Relaxed structures: CaAl2Te4

The outermost plane of Te on both faces of a (100) film of CaAl2Te4 was replaced by S or Se. The film has 21 atoms in its cell. They relaxed, at the in-plane lattice that an earlier step gave it.

A (100) film of CaAl2Te4, about 12 Å thick (on the ordered crystal's own axes), relaxed in PBEsol (Quantum ESPRESSO):
21
Lattice="7.968 0 0 0 6.6559 0 0 0 23.8734" pbc="T T F"
Te 6.424 1.651 6.44
Te 1.544 5.004 6.44
Al 0 0 7.751
Al 0 3.328 7.793
Ca 3.984 0 8.2
Te 1.427 1.635 9.278
Te 6.541 5.021 9.278
Te 5.47 1.658 10.528
Te 2.498 4.998 10.528
Ca 0 0 11.937
Al 3.984 0 11.937
Al 3.984 3.328 11.937
Te 2.498 1.658 13.345
Te 5.47 4.998 13.345
Te 6.541 1.635 14.596
Te 1.427 5.021 14.596
Ca 3.984 0 15.673
Al 0 0 16.123
Al 0 3.328 16.08
Te 1.544 1.651 17.433
Te 6.424 5.004 17.433

A (100) film of CaAl2Te4, about 12 Å thick (on the ordered crystal's own axes), relaxed in r2SCAN (GPAW):
21
Lattice="7.968 0 0 0 6.6559 0 0 0 23.8734" pbc="T T F"
Te 6.406 1.65 6.245
Te 1.562 5.005 6.245
Al 0 0 7.538
Al 0 3.328 7.573
Ca 3.984 0 8.069
Te 1.403 1.642 9.069
Te 6.565 5.014 9.069
Te 5.457 1.657 10.531
Te 2.511 4.999 10.531
Ca 0 0 11.937
Al 3.984 0 11.937
Al 3.984 3.328 11.937
Te 2.511 1.657 13.342
Te 5.457 4.999 13.342
Te 6.565 1.642 14.805
Te 1.403 5.014 14.805
Ca 3.984 0 15.804
Al 0 0 16.335
Al 0 3.328 16.3
Te 1.562 1.65 17.628
Te 6.406 5.005 17.628

A (100) film of CaAl2Te4, about 12 Å thick (on the ordered crystal's own axes), relaxed in MS-B86bl (VASP):
21
Lattice="7.968 0 0 0 6.6559 0 0 0 23.8734" pbc="T T F"
Te 6.414 1.653 6.164
Te 1.554 5.003 6.164
Al 0 0 7.487
Al 0 3.328 7.525
Ca 3.984 0 8.01
Te 1.4 1.639 9.041
Te 6.568 5.017 9.041
Te 5.459 1.657 10.511
Te 2.509 4.999 10.511
Ca 0 0 11.937
Al 3.984 0 11.937
Al 3.984 3.328 11.937
Te 2.509 1.657 13.363
Te 5.459 4.999 13.363
Te 6.568 1.639 14.833
Te 1.4 5.017 14.833
Ca 3.984 0 15.863
Al 0 3.328 16.348
Al 0 0 16.386
Te 1.554 1.653 17.709
Te 6.414 5.003 17.709

A (100) film of CaAl2Te4, about 12 Å thick (on the ordered crystal's own axes), with S for the outermost Te, relaxed in PBEsol (Quantum ESPRESSO):
21
Lattice="7.968 0 0 0 6.6559 0 0 0 24.0042" pbc="T T F"
S 6.766 1.64 6.859
S 1.202 5.016 6.859
Al 0 3.328 7.843
Al 0 0 7.862
Ca 3.984 0 8.337
Te 1.495 1.646 9.333
Te 6.473 5.009 9.333
Te 5.476 1.658 10.595
Te 2.492 4.998 10.595
Ca 0 0 12.002
Al 3.984 0 12.002
Al 3.984 3.328 12.002
Te 2.492 1.658 13.41
Te 5.476 4.998 13.41
Te 6.473 1.646 14.671
Te 1.495 5.009 14.671
Ca 3.984 0 15.667
Al 0 0 16.142
Al 0 3.328 16.162
S 1.202 1.64 17.145
S 6.766 5.016 17.145

A (100) film of CaAl2Te4, about 12 Å thick (on the ordered crystal's own axes), with S for the outermost Te, relaxed in r2SCAN (GPAW):
21
Lattice="7.968 0 0 0 6.6559 0 0 0 24.0042" pbc="T T F"
S 6.756 1.639 6.662
S 1.212 5.017 6.662
Al 0 3.328 7.629
Al 0 0 7.652
Ca 3.984 0 8.202
Te 1.478 1.655 9.122
Te 6.49 5.001 9.122
Te 5.464 1.656 10.599
Te 2.504 4.999 10.599
Ca 0 0 12.002
Al 3.984 0 12.002
Al 3.984 3.328 12.002
Te 2.504 1.656 13.405
Te 5.464 4.999 13.405
Te 6.49 1.655 14.882
Te 1.478 5.001 14.882
Ca 3.984 0 15.802
Al 0 0 16.352
Al 0 3.328 16.376
S 1.212 1.639 17.342
S 6.756 5.017 17.342

A (100) film of CaAl2Te4, about 12 Å thick (on the ordered crystal's own axes), with S for the outermost Te, relaxed in MS-B86bl (VASP):
21
Lattice="7.968 0 0 0 6.6559 0 0 0 24.0042" pbc="T T F"
S 6.768 1.639 6.587
S 1.2 5.016 6.587
Al 0 0 7.606
Al 0 3.328 7.582
Ca 3.984 0 8.143
Te 1.473 1.654 9.099
Te 6.495 5.002 9.099
Te 5.465 1.656 10.579
Te 2.503 5 10.579
Ca 0 0 12.002
Al 3.984 0 12.002
Al 3.984 3.328 12.002
Te 2.503 1.656 13.426
Te 5.465 5 13.426
Te 6.495 1.654 14.905
Te 1.473 5.002 14.905
Ca 3.984 0 15.861
Al 0 0 16.398
Al 0 3.328 16.422
S 1.2 1.639 17.417
S 6.768 5.016 17.417

A (100) film of CaAl2Te4, about 12 Å thick (on the ordered crystal's own axes), with Se for the outermost Te, relaxed in PBEsol (Quantum ESPRESSO):
21
Lattice="7.968 0 0 0 6.6559 0 0 0 24.0042" pbc="T T F"
Se 6.62 1.637 6.735
Se 1.348 5.019 6.735
Al 0 0 7.853
Al 0 3.328 7.851
Ca 3.984 0 8.293
Te 1.471 1.645 9.334
Te 6.497 5.01 9.334
Te 5.471 1.656 10.592
Te 2.497 5 10.592
Ca 0 0 12.002
Al 3.984 0 12.002
Al 3.984 3.328 12.002
Te 2.497 1.656 13.412
Te 5.471 5 13.412
Te 6.497 1.645 14.67
Te 1.471 5.01 14.67
Ca 3.984 0 15.712
Al 0 0 16.151
Al 0 3.328 16.153
Se 1.348 1.637 17.269
Se 6.62 5.019 17.269

A (100) film of CaAl2Te4, about 12 Å thick (on the ordered crystal's own axes), with Se for the outermost Te, relaxed in r2SCAN (GPAW):
21
Lattice="7.968 0 0 0 6.6559 0 0 0 24.0042" pbc="T T F"
Se 6.607 1.636 6.543
Se 1.361 5.02 6.543
Al 0 0 7.643
Al 0 3.328 7.637
Ca 3.984 0 8.154
Te 1.453 1.653 9.124
Te 6.515 5.003 9.124
Te 5.459 1.655 10.596
Te 2.509 5.001 10.596
Ca 0 0 12.002
Al 3.984 0 12.002
Al 3.984 3.328 12.002
Te 2.509 1.655 13.408
Te 5.459 5.001 13.408
Te 6.515 1.653 14.88
Te 1.453 5.003 14.88
Ca 3.984 0 15.85
Al 0 0 16.361
Al 0 3.328 16.367
Se 1.361 1.636 17.461
Se 6.607 5.02 17.461

A (100) film of CaAl2Te4, about 12 Å thick (on the ordered crystal's own axes), with Se for the outermost Te, relaxed in MS-B86bl (VASP):
21
Lattice="7.968 0 0 0 6.6559 0 0 0 24.0042" pbc="T T F"
Se 6.615 1.637 6.461
Se 1.353 5.019 6.461
Al 0 0 7.592
Al 0 3.328 7.585
Ca 3.984 0 8.095
Te 1.448 1.652 9.095
Te 6.52 5.004 9.095
Te 5.46 1.655 10.575
Te 2.508 5.001 10.575
Ca 0 0 12.002
Al 3.984 0 12.002
Al 3.984 3.328 12.002
Te 2.508 1.655 13.429
Te 5.46 5.001 13.429
Te 6.52 1.652 14.909
Te 1.448 5.004 14.909
Ca 3.984 0 15.91
Al 0 0 16.412
Al 0 3.328 16.419
Se 1.353 1.637 17.543
Se 6.615 5.019 17.543
